Relaxed structures from a DFT study of randomly placed O atoms on N sites in ZrN (Fm-3m); 2.9 per 100 lattice sites, or 6% of the N sites

They can include metastable forms, forms that only their symmetry keeps from distorting, and reference structures, such as a clean host or a free molecule. Many lattices were held, and may come from another functional. Learned potentials proposed many of the starting structures, and made any amorphous part.

A periodic cell (98 N, 6 O and 104 Zr atoms), relaxed in PBEsol with the lattice free:
208
Lattice="6.8453 -9.1138 6.8381 -11.3815 -6.8168 -0.0025 4.5635 -6.839 -11.4017" pbc="T T T"
Zr -2.269 -11.382 -9.187
N -4.541 -15.935 -9.131
N -2.266 -13.656 -9.116
Zr -4.541 -13.648 -9.118
Zr 0.01 -13.649 -9.115
N -4.533 -11.37 -9.131
N 0.007 -11.382 -9.126
Zr 2.291 -11.388 -9.129
N -2.273 -9.114 -9.122
Zr 0.003 -9.117 -9.115
N 2.29 -9.116 -9.126
Zr 4.569 -9.12 -9.123
Zr 2.29 -6.842 -9.117
N 4.566 -6.844 -9.114
Zr -2.251 -18.199 -6.851
Zr -4.537 -15.93 -6.852
Zr 0.027 -15.936 -6.91
Zr 6.845 -13.668 -6.853
Zr -4.606 -11.377 -6.859
Zr 0.083 -11.395 -6.851
N 6.836 -11.392 -6.852
Zr 2.282 -9.098 -6.852
Zr -2.257 -9.039 -6.851
Zr 2.28 -4.563 -6.907
N 0.035 -18.204 -6.828
N 2.291 -15.956 -6.826
N -2.25 -15.94 -6.835
Zr -2.253 -13.727 -6.843
N 0.013 -13.666 -6.835
Zr 2.29 -13.679 -6.839
N 4.571 -13.668 -6.838
N -4.532 -13.648 -6.84
N -6.842 -11.38 -6.83
O -2.259 -11.384 -6.841
N 2.297 -11.386 -6.844
Zr 4.556 -11.388 -6.846
N -4.538 -9.115 -6.835
N 0.01 -9.123 -6.839
N 4.56 -9.116 -6.842
Zr 0.014 -6.837 -6.839
N 2.286 -6.826 -6.833
Zr 4.56 -6.842 -6.83
Zr 0.019 -22.753 -4.565
Zr 2.3 -20.555 -4.558
N 0.026 -20.498 -4.569
Zr -0.05 -18.288 -4.566
N -2.259 -18.207 -4.563
O 2.281 -18.206 -4.573
Zr 4.636 -18.223 -4.557
N 6.862 -18.22 -4.566
O 0.031 -15.959 -4.566
N 9.115 -15.956 -4.564
N -4.536 -15.939 -4.564
Zr -2.322 -15.929 -4.564
Zr 2.364 -15.876 -4.554
N 4.582 -15.945 -4.57
Zr 6.839 -15.939 -4.565
Zr -4.533 -13.654 -4.561
N -2.261 -13.655 -4.578
N 2.292 -13.654 -4.57
Zr 4.577 -13.669 -4.56
N 6.851 -13.671 -4.565
Zr 9.129 -13.677 -4.565
Zr 0.006 -13.602 -4.562
N -4.532 -11.374 -4.573
N -0.008 -11.383 -4.573
Zr 2.288 -11.389 -4.554
N 4.585 -11.39 -4.564
Zr 6.866 -11.402 -4.566
N -6.83 -9.104 -4.57
Zr -4.545 -9.093 -4.562
N -2.273 -9.115 -4.575
Zr 0 -9.119 -4.564
N 2.298 -9.119 -4.566
Zr 4.587 -9.112 -4.556
Zr 2.281 -6.898 -4.555
N -4.54 -6.816 -4.573
Zr -2.27 -6.837 -4.556
N 0.009 -6.832 -4.565
N 4.56 -6.831 -4.567
Zr -0.063 -4.553 -4.558
O 2.283 -4.558 -4.558
Zr -6.754 -11.373 -4.547
Zr -2.279 -11.384 -4.493
Zr 0.035 -20.488 -2.284
Zr -2.25 -18.205 -2.28
N 0.03 -18.207 -2.304
Zr -4.543 -15.932 -2.275
N -2.251 -15.938 -2.294
N 2.292 -15.947 -2.292
Zr 4.563 -15.949 -2.286
N 6.852 -15.95 -2.284
N -4.549 -13.656 -2.273
Zr -2.255 -13.667 -2.301
N 0.026 -13.666 -2.281
Zr 2.292 -13.679 -2.347
N 4.562 -13.662 -2.282
Zr 6.841 -13.669 -2.277
N 9.127 -13.674 -2.295
N -6.832 -11.383 -2.28
Zr -4.559 -11.381 -2.28
N -2.266 -11.38 -2.27
Zr 0.025 -11.394 -2.284
N 2.297 -11.396 -2.267
Zr 4.564 -11.386 -2.281
N 6.844 -11.393 -2.283
N -9.101 -9.103 -2.289
Zr -6.827 -9.112 -2.289
N -4.546 -9.102 -2.276
Zr -2.267 -9.1 -2.292
N 0.012 -9.109 -2.28
Zr 2.293 -9.103 -2.278
N 4.565 -9.105 -2.277
N -6.828 -6.824 -2.287
Zr -4.552 -6.828 -2.287
N -2.268 -6.826 -2.278
Zr 0.019 -6.824 -2.291
N 2.29 -6.826 -2.284
Zr 4.554 -6.831 -2.347
Zr -2.264 -4.551 -2.282
N 0.018 -4.554 -2.286
Zr 0.009 -2.287 -2.284
Zr 2.301 -18.213 -2.228
Zr 0.032 -15.934 -2.222
Zr 2.288 -4.558 -2.214
N -2.261 -18.226 0.007
Zr 0.017 -18.214 -0.014
Zr 2.295 -16.002 -0.019
N -4.539 -15.923 0.001
Zr -2.262 -15.949 -0.013
N 0.02 -15.925 0.004
N 4.576 -15.925 0
Zr -4.463 -13.653 -0.003
N -2.264 -13.659 -0.004
Zr -0.063 -13.655 -0.008
O 2.281 -13.656 -0.002
Zr 4.641 -13.664 -0.005
N 6.871 -13.669 0.004
N -4.548 -11.384 0.004
Zr -2.268 -11.368 -0.003
N 0.016 -11.389 -0.001
N 4.567 -11.409 -0.005
Zr 6.85 -11.387 0
Zr -6.816 -11.313 -0.015
Zr 2.29 -11.316 0
Zr 4.57 -9.182 -0.003
Zr -9.109 -9.088 -0.011
N -6.823 -9.095 0
Zr -4.539 -9.104 0.004
N -2.264 -9.097 -0.001
Zr 0.01 -9.118 -0.001
N 2.29 -9.102 0.002
N -9.103 -6.821 0
Zr -6.815 -6.83 0.001
N -4.533 -6.832 -0.002
Zr -2.261 -6.832 -0.001
N 0.001 -6.836 -0.004
Zr 2.226 -6.848 -0.007
O 4.579 -6.836 0.002
N -6.833 -4.552 -0.011
Zr -4.549 -4.554 -0.005
N -2.272 -4.552 -0.004
N 2.289 -4.562 0.006
Zr 0.003 -4.549 -0.005
Zr -2.284 -2.272 0.002
N -0.011 -2.262 0.001
Zr -2.257 -18.147 2.282
Zr -4.549 -15.935 2.274
N -2.261 -15.934 2.273
Zr 0.029 -15.938 2.268
N -4.552 -13.663 2.264
Zr -2.259 -13.672 2.295
N 0.036 -13.663 2.273
Zr 2.309 -13.666 2.341
N 4.561 -13.668 2.276
N -6.825 -11.382 2.259
Zr -4.55 -11.387 2.288
N -2.263 -11.388 2.265
Zr 0.023 -11.39 2.282
N 2.294 -11.392 2.265
Zr 4.569 -11.381 2.279
N 6.852 -11.395 2.279
Zr -6.827 -9.098 2.286
N -4.545 -9.098 2.268
Zr -2.264 -9.102 2.29
N 0.015 -9.105 2.274
Zr 2.293 -9.106 2.28
N 4.564 -9.098 2.273
N -2.267 -6.824 2.279
Zr 0.019 -6.821 2.282
N 2.295 -6.836 2.27
Zr 4.557 -6.835 2.348
Zr 2.287 -4.565 2.269
N 0.008 -4.55 2.277
Zr -4.534 -13.646 4.548
Zr -2.264 -11.376 4.488
Zr 2.283 -11.387 4.544
N -4.535 -15.935 4.554
Zr -2.259 -15.938 4.557
N -2.262 -13.652 4.575
Zr 0.008 -13.651 4.562
N 2.295 -13.666 4.564
N 0.003 -11.38 4.567
N 4.57 -11.39 4.564
Zr 0.002 -9.112 4.553
N 2.289 -9.106 4.559
Zr 4.572 -9.117 4.553
N 4.562 -6.832 4.569

A periodic cell (98 N, 6 O and 104 Zr atoms), relaxed in PBEsol with the lattice free:
208
Lattice="-11.3706 0.001 -6.8094 -4.5674 9.1232 9.1099 4.5667 9.1243 -9.1113" pbc="T T T"
Zr -4.594 9.119 -13.656
N -6.824 9.138 -13.644
N -9.081 4.563 -11.358
N -6.813 6.832 -11.36
Zr -4.53 6.84 -11.383
Zr -6.812 9.117 -11.363
N -4.528 9.128 -11.38
N 0.011 9.126 -11.389
N -6.812 11.402 -11.379
Zr -4.531 11.408 -11.366
Zr -2.256 9.113 -11.312
Zr -9.088 11.418 -11.303
Zr -6.815 11.402 -9.154
Zr -9.156 4.555 -9.09
O -6.814 4.571 -9.096
N -9.083 6.832 -9.086
N -4.548 6.834 -9.102
Zr -2.265 6.843 -9.111
Zr -6.816 6.915 -9.092
Zr -9.094 9.124 -9.091
N -6.814 9.138 -9.085
Zr -4.542 9.118 -9.097
N -2.261 9.127 -9.097
Zr 0.023 9.127 -9.105
N 2.295 9.133 -9.095
N -9.094 11.395 -9.077
N -4.536 11.401 -9.088
Zr -2.257 11.412 -9.116
Zr -9.089 13.627 -9.091
N -6.819 13.689 -9.097
Zr -6.826 13.773 -6.885
Zr -9.09 2.279 -6.813
N -6.816 2.28 -6.818
Zr -11.371 4.565 -6.804
N -9.092 4.567 -6.822
Zr -6.816 4.564 -6.759
N -4.542 4.567 -6.829
Zr -2.269 4.562 -6.83
Zr -9.094 6.849 -6.816
N -6.818 6.831 -6.825
Zr -4.543 6.845 -6.823
N -2.266 6.836 -6.823
Zr 0.006 6.849 -6.825
N 2.286 6.838 -6.829
Zr -11.367 9.12 -6.807
N -9.091 9.134 -6.813
Zr -6.821 9.061 -6.817
N -4.549 9.132 -6.819
Zr -2.263 9.115 -6.835
N 0.027 9.131 -6.828
Zr 2.293 9.056 -6.833
Zr -9.154 11.413 -6.82
O -6.806 11.426 -6.797
Zr -4.467 11.406 -6.817
N -2.266 11.403 -6.826
Zr -0.067 11.404 -6.831
O 2.276 11.403 -6.836
Zr -11.36 13.689 -6.807
N -9.083 13.683 -6.815
N -4.558 13.673 -6.813
Zr -2.267 13.692 -6.834
N -6.822 15.986 -6.82
Zr -9.087 15.959 -6.749
Zr -4.542 4.551 -4.551
N -2.264 4.568 -4.554
Zr 0.012 4.564 -4.557
N 0.001 6.842 -4.553
N -2.267 9.116 -4.555
Zr 0.009 9.121 -4.554
N 2.281 9.136 -4.568
N -9.084 11.415 -4.552
N -4.56 11.419 -4.554
N 0.006 11.403 -4.566
O -6.818 13.659 -4.565
Zr 0.004 13.69 -4.552
N 2.272 13.687 -4.559
Zr -11.31 2.287 -4.524
N -9.086 2.273 -4.531
Zr -6.827 2.347 -4.55
N -4.559 2.268 -4.542
N -11.385 4.559 -4.524
Zr -9.107 4.556 -4.546
N -6.824 4.58 -4.534
Zr -11.372 6.837 -4.531
N -9.1 6.846 -4.539
N -4.539 6.841 -4.544
Zr -2.267 6.843 -4.541
Zr 2.278 6.844 -4.548
Zr -6.821 6.854 -4.543
N -11.375 9.115 -4.53
Zr -9.096 9.134 -4.539
N -6.823 9.117 -4.543
Zr -4.546 9.135 -4.543
Zr -6.819 11.328 -4.474
Zr -11.37 11.396 -4.523
Zr -2.277 11.397 -4.536
N -11.381 13.687 -4.538
Zr -9.15 13.69 -4.537
Zr -4.488 13.693 -4.547
N -2.264 13.684 -4.549
Zr -11.368 15.978 -4.535
N -9.09 15.967 -4.532
Zr -6.818 15.952 -4.549
N -4.549 15.97 -4.542
N -6.829 2.266 -2.279
Zr -4.557 2.281 -2.268
N -2.274 2.286 -2.275
Zr 0.011 2.273 -2.272
N -9.102 4.565 -2.262
Zr -6.82 4.554 -2.273
N -4.539 4.566 -2.27
Zr -2.265 4.569 -2.27
N -0.003 4.561 -2.277
Zr -9.104 6.842 -2.268
N -6.827 6.839 -2.262
Zr -4.55 6.842 -2.271
N -2.272 6.847 -2.266
Zr 0.008 6.846 -2.282
N -11.38 6.852 -2.252
Zr -11.384 9.133 -2.253
N -9.101 9.12 -2.259
Zr -6.821 9.127 -2.267
N -4.546 9.117 -2.265
Zr -2.276 9.119 -2.274
N -0.003 9.128 -2.275
Zr -13.65 11.405 -2.26
Zr -9.106 11.407 -2.27
N -6.825 11.412 -2.266
Zr -4.548 11.402 -2.277
N -2.272 11.4 -2.263
Zr 0.001 11.41 -2.289
Zr -11.376 13.683 -2.315
N -9.106 13.683 -2.259
N -4.553 13.683 -2.275
Zr -2.274 13.682 -2.267
N 0.007 13.695 -2.273
N -6.815 15.973 -2.277
Zr -4.543 15.967 -2.274
N -2.277 15.962 -2.273
Zr -0.061 15.967 -2.281
Zr -11.389 4.566 -2.245
N -11.379 11.414 -2.244
Zr -6.83 13.7 -2.219
Zr -2.281 2.282 -0.06
N -4.547 2.283 0.014
N -0.008 2.283 0.015
Zr -9.112 4.559 0.023
N -6.828 4.568 0
Zr -4.546 4.56 0.009
N -2.275 4.552 0.012
Zr -11.319 6.843 0.025
N -9.095 6.848 0.009
Zr -6.835 6.843 0.007
N -4.563 6.845 0.005
Zr -2.278 6.836 0.011
N -0.002 6.843 -0.002
O -13.668 6.855 0.02
N -11.388 9.11 0.008
Zr -9.103 9.137 0.021
N -6.825 9.115 0.009
Zr -4.55 9.127 0.008
N -2.276 9.123 0.003
Zr -13.663 9.201 0.027
Zr -11.382 11.344 0.025
N -13.65 11.424 0.016
N -9.113 11.416 0.012
Zr -6.83 11.397 -0.005
N -4.542 11.402 0.007
Zr -2.267 11.402 0.006
N -0.008 11.401 -0.003
Zr -9.045 13.684 0.011
N -6.824 13.683 0.015
Zr -4.561 13.681 0.001
N -2.281 13.686 0.007
N -4.553 15.963 0.008
Zr -2.276 15.973 0.003
N 0.003 15.969 -0.012
Zr -11.389 9.113 2.237
N -4.549 4.551 2.282
Zr -2.28 4.624 2.283
Zr -9.117 6.834 2.298
Zr -4.557 6.837 2.287
N -6.836 6.85 2.281
N -2.277 6.851 2.272
N -13.662 9.116 2.293
N -9.107 9.124 2.297
Zr -6.832 9.126 2.281
N -4.561 9.125 2.281
Zr -2.285 9.119 2.284
Zr -9.115 11.411 2.293
N -6.832 11.404 2.285
Zr -4.556 11.404 2.283
N -2.281 11.406 2.274
N -4.557 13.686 2.279
Zr -2.278 13.693 2.286
Zr -2.284 6.831 4.496
Zr -6.842 6.845 4.559
N -4.558 6.845 4.566
O -11.387 9.117 4.578
Zr -9.048 9.117 4.563
N -6.827 9.128 4.561
Zr -4.567 9.121 4.555
N -2.294 9.113 4.566
Zr -6.843 11.409 4.572
N -4.561 11.406 4.557
N -4.562 9.111 6.829
Zr -6.841 9.125 6.85
Zr -4.566 9.124 9.104

A periodic cell (98 N, 6 O and 104 Zr atoms), relaxed in PBEsol with the lattice free:
208
Lattice="-0.0003 -9.0997 9.101 -4.5665 9.1226 9.1242 -13.6694 -2.2734 -2.2732" pbc="T T T"
N -13.664 -2.271 0
Zr -11.384 -2.273 0.004
N -9.12 -2.272 -0.002
Zr -6.848 -2.27 0.007
N -11.395 0.001 0.006
N -6.842 0.002 0.006
Zr -4.558 0.006 0.008
N -2.273 -0.003 0
Zr -4.558 -2.265 2.217
N -13.66 -4.559 2.285
Zr -11.406 -4.549 2.28
N -9.123 -4.548 2.278
Zr -6.835 -4.546 2.287
Zr -13.687 -2.273 2.277
N -11.393 -2.268 2.28
Zr -9.104 -2.272 2.273
N -6.824 -2.265 2.294
N -2.29 -2.281 2.274
Zr -0.008 -2.271 2.277
N -13.664 0.012 2.282
Zr -11.41 0.008 2.287
N -9.13 0.005 2.281
Zr -6.833 0.019 2.292
N -4.557 0.002 2.284
Zr -2.286 0.001 2.276
N -11.4 2.282 2.286
N -6.835 2.285 2.286
N -2.284 2.277 2.289
N -2.295 0.001 4.549
O -13.672 -6.819 4.554
Zr -11.326 -6.826 4.554
N -9.108 -6.825 4.553
Zr -6.847 -6.818 4.557
N -11.406 -4.553 4.553
Zr -4.55 -4.615 4.554
Zr -13.674 -4.478 4.561
Zr -9.122 -4.547 4.56
N -6.833 -4.531 4.552
N -2.27 -4.536 4.555
N -13.66 -2.262 4.564
Zr -11.376 -2.268 4.558
N -9.125 -2.267 4.559
Zr -6.911 -2.255 4.568
O -4.562 -2.268 4.552
Zr -2.208 -2.273 4.555
Zr -13.683 0.003 4.567
N -11.391 0.012 4.563
Zr -9.106 0.006 4.557
N -6.827 0.016 4.567
Zr -4.557 0.007 4.554
Zr -15.951 2.286 4.564
N -13.667 2.286 4.559
Zr -11.39 2.286 4.569
N -9.132 2.29 4.568
Zr -6.906 2.288 4.56
O -4.551 2.282 4.565
Zr -2.208 2.273 4.564
N -6.837 4.544 4.575
N -2.283 4.544 4.565
N -15.947 4.568 4.576
Zr -13.676 4.566 4.569
N -11.403 4.562 4.573
Zr -13.662 -11.368 6.826
N -13.668 -9.09 6.82
Zr -11.396 -9.092 6.824
N -9.111 -9.099 6.831
Zr -6.827 -9.095 6.825
N -11.41 -6.82 6.822
Zr -9.128 -6.816 6.84
N -6.842 -6.818 6.838
Zr -4.551 -6.823 6.838
N -2.264 -6.821 6.824
Zr -2.358 -4.551 6.822
N -13.672 -4.543 6.831
Zr -11.391 -4.548 6.828
N -9.1 -4.542 6.843
Zr -6.822 -4.543 6.772
N -4.572 -4.536 6.833
N -15.944 -2.256 6.836
Zr -13.675 -2.269 6.842
N -11.401 -2.263 6.834
Zr -9.116 -2.267 6.849
N -6.835 -2.269 6.827
N -2.275 -2.279 6.821
Zr -15.941 0.021 6.832
N -13.671 0.013 6.847
Zr -11.403 0.018 6.838
N -9.127 0.017 6.839
Zr -6.836 0.008 6.843
N -4.56 0.018 6.828
Zr -2.288 0.008 6.824
N -15.957 2.294 6.843
Zr -13.676 2.297 6.843
N -11.396 2.291 6.844
Zr -9.117 2.292 6.846
N -6.833 2.289 6.833
N -2.295 2.286 6.829
Zr -15.949 4.565 6.846
N -13.679 4.571 6.845
Zr -11.406 4.566 6.847
N -9.124 4.565 6.849
Zr -6.836 4.567 6.829
N -4.556 4.561 6.845
Zr -13.68 6.845 6.849
Zr -9.123 6.843 6.849
Zr -13.675 -6.818 6.894
Zr -4.555 -2.26 6.899
Zr -4.559 2.283 6.897
N -15.951 6.846 6.853
N -11.405 6.848 6.851
Zr -6.847 -2.199 9.05
Zr -13.672 -9.098 9.1
Zr -9.12 -9.092 9.106
Zr -6.848 -6.876 9.111
N -13.673 -6.818 9.114
Zr -11.38 -6.819 9.103
N -9.108 -6.811 9.109
N -4.569 -6.813 9.104
Zr -2.274 -6.818 9.1
N -15.935 -4.535 9.112
Zr -13.669 -4.535 9.108
N -11.411 -4.539 9.113
Zr -9.192 -4.537 9.112
O -6.843 -4.53 9.126
Zr -4.49 -4.539 9.112
N -2.261 -4.543 9.099
Zr -15.966 -2.254 9.119
N -13.673 -2.256 9.115
Zr -11.382 -2.259 9.113
N -9.105 -2.271 9.126
N -4.577 -2.273 9.124
Zr -2.284 -2.265 9.098
N -15.948 0.021 9.117
Zr -13.679 0.016 9.12
N -11.407 0.022 9.113
Zr -9.126 0.007 9.126
N -6.843 0.023 9.11
Zr -4.557 0.004 9.114
Zr -15.947 2.294 9.126
N -13.675 2.293 9.117
Zr -11.407 2.298 9.117
N -9.133 2.293 9.12
Zr -6.848 2.284 9.114
N -4.556 2.291 9.119
N -15.958 4.573 9.122
Zr -13.675 4.573 9.126
N -11.397 4.575 9.129
Zr -9.125 4.57 9.128
N -6.847 4.562 9.114
Zr -4.564 4.572 9.126
N -9.127 6.846 9.121
Zr -6.838 6.839 9.114
N -4.556 6.848 9.12
Zr -4.563 -6.818 11.323
Zr -6.847 0.075 11.331
Zr -13.678 -6.805 11.38
Zr -9.113 -6.809 11.381
Zr -15.961 -4.544 11.399
N -13.675 -4.533 11.392
Zr -11.385 -4.537 11.395
N -9.099 -4.529 11.378
N -4.579 -4.54 11.383
Zr -2.301 -4.547 11.389
N -15.936 -2.258 11.394
Zr -13.676 -2.258 11.395
N -11.415 -2.258 11.394
Zr -9.188 -2.261 11.394
O -6.844 -2.262 11.387
Zr -4.495 -2.265 11.379
Zr -15.966 0.029 11.403
N -13.677 0.021 11.393
Zr -11.384 0.019 11.395
N -9.104 0.011 11.401
N -4.584 0.004 11.395
N -15.964 2.302 11.408
Zr -13.686 2.297 11.393
N -11.406 2.3 11.397
Zr -9.123 2.291 11.396
N -6.842 2.291 11.398
Zr -4.56 2.283 11.392
N -9.129 4.581 11.4
Zr -6.854 4.56 11.402
N -4.563 4.571 11.39
Zr -6.835 -4.6 11.46
Zr -4.566 4.56 13.614
Zr -9.12 -4.52 13.66
Zr -4.559 -4.471 13.659
N -13.67 -2.261 13.675
Zr -11.386 -2.261 13.673
Zr -6.844 -2.328 13.724
Zr -15.96 -2.246 13.673
N -9.106 -2.237 13.67
N -4.576 -2.248 13.651
N -15.954 0.032 13.677
Zr -13.678 0.019 13.674
N -11.411 0.02 13.674
Zr -9.185 0.031 13.667
O -6.84 0.007 13.659
Zr -4.491 0.009 13.667
N -9.128 2.288 13.678
N -4.572 2.28 13.668
Zr -6.839 2.357 13.679
Zr -4.561 -2.25 15.937
N -6.843 -2.249 15.947
N -9.118 0.019 15.946
N -4.576 0.014 15.942
Zr -4.56 2.233 15.943
Zr -6.848 0.029 16.002
